Relaxed surfaces of HfN (Pm-3m)

Miller indices refer to the conventional cell with roughly a = 2.8 Å. A slab's termination, or an adsorbate's site, needn't be the most stable one. Unless it was free, the lattice is the bulk crystal's, which may come from another functional.

A (221) slab (22 Hf and 22 N atoms, net moment 0.9 μB), relaxed in r2SCAN with the first 18 atoms held:
44
Lattice="6.2717 0 0 -2.5087 7.526 0 0 0 25.2842" pbc="T T F"
N 3.136 1.045 10.772
N 1.881 4.808 10.772
Hf 3.763 3.345 11.24
Hf 2.509 7.108 11.24
N -0.627 1.881 11.707
N -1.881 5.644 11.707
Hf 1.254 0.418 12.175
Hf 0 4.181 12.175
N 1.881 2.718 12.642
N 0.627 6.481 12.642
Hf 3.763 1.254 13.11
Hf 2.509 5.017 13.11
N 4.39 3.554 13.577
N 3.136 7.317 13.577
Hf 0 2.091 14.044
Hf -1.254 5.854 14.044
N 1.881 0.627 14.512
N 0.627 4.39 14.512
N 5.461 1.939 7.335
Hf -0.709 3.937 7.579
Hf 3.661 7.517 7.587
N 4.139 5.439 7.838
Hf 2.731 0.736 8.576
Hf 2.232 4.926 8.735
N 2.734 2.826 8.762
N 2.018 7.134 8.789
N 0.732 0.457 9.536
Hf 5.067 1.713 9.47
N -0.653 3.789 9.67
Hf -1.143 5.819 9.801
Hf 1.335 2.538 10.369
Hf 2.428 2.898 14.915
Hf 2.398 7.143 15.483
N 4.416 1.646 15.614
N 3.031 4.978 15.748
Hf 4.968 3.723 15.815
Hf 1.531 0.509 16.549
N 1.029 2.609 16.522
N -0.763 5.827 16.495
Hf 1.032 4.699 16.708
N 3.387 7.522 17.446
Hf 4.472 1.498 17.705
Hf 3.865 5.444 17.697
N 4.574 3.497 17.949

A (221) slab (11 Hf and 11 N atoms, net moment 1.4 μB), relaxed in r2SCAN with the first 8 atoms held:
22
Lattice="3.9665 0 0 1.9833 5.9498 0 0 0 24.8167" pbc="T T F"
Hf 3.967 3.967 10.772
N 1.983 5.289 11.24
Hf 1.983 0.661 11.707
N 3.967 1.983 12.175
Hf 1.983 3.305 12.642
N 3.967 4.628 13.11
Hf 0 0 13.577
N 1.983 1.322 14.044
Hf 3.967 4.08 6.944
N 1.983 3.638 7.229
N 3.967 1.338 8.313
Hf 1.983 1.986 8.519
N 3.967 4.902 8.762
Hf 1.983 5.422 9.074
N 1.983 2.841 10.316
Hf 3.967 2.715 14.351
N 1.983 4.074 15.011
Hf 3.967 5.432 15.644
N 3.967 1.085 15.906
Hf 1.983 2.334 16.299
N 1.983 0.201 17.697
Hf 3.967 0.629 17.876

A (310) slab (12 Hf and 12 N atoms, net moment 0.8 μB), relaxed in r2SCAN with the first 10 atoms held:
24
Lattice="2.8048 0 0 0 8.8695 0 0 0 25.6434" pbc="T T F"
Hf 0 1.774 11.048
N 1.402 6.209 11.048
N 1.402 3.548 11.935
Hf 0 7.983 11.935
N 1.402 0.887 12.822
Hf 0 5.322 12.822
Hf 0 2.661 13.709
N 1.402 7.096 13.709
Hf 0 0 14.596
N 1.402 4.435 14.596
N 1.402 1.388 7.723
Hf 0 2.939 7.878
N 1.402 7.201 8.46
N 1.402 4.309 8.601
Hf 0 8.792 8.574
Hf 0 5.821 9.355
N 1.402 0.341 10.297
N 1.402 1.553 15.418
Hf 0 5.803 15.439
Hf 0 1.921 17.064
N 1.402 3.264 17.892
Hf 0 7.631 17.886
Hf 0 4.754 18.49
N 1.402 6.324 18.724

A (211) slab (9 Hf and 9 N atoms), relaxed in r2SCAN with the first 6 atoms held:
18
Lattice="3.9665 0 0 0 4.858 0 0 0 24.1603" pbc="T T F"
Hf 1.983 0 10.935
N 1.983 2.429 10.935
N 0 0.81 12.08
Hf 0 3.239 12.08
Hf 1.983 1.619 13.225
N 1.983 4.048 13.225
N 1.983 1.618 6.279
Hf 0 2.242 6.419
N 0 4.19 6.859
Hf 1.983 0.003 7.464
Hf 0 2.181 9.632
N 0 4.223 9.831
N 0 2.254 14.329
Hf 0 4.296 14.528
Hf 1.983 1.616 16.697
N 0 2.288 17.301
Hf 0 4.235 17.741
N 1.983 0.001 17.881
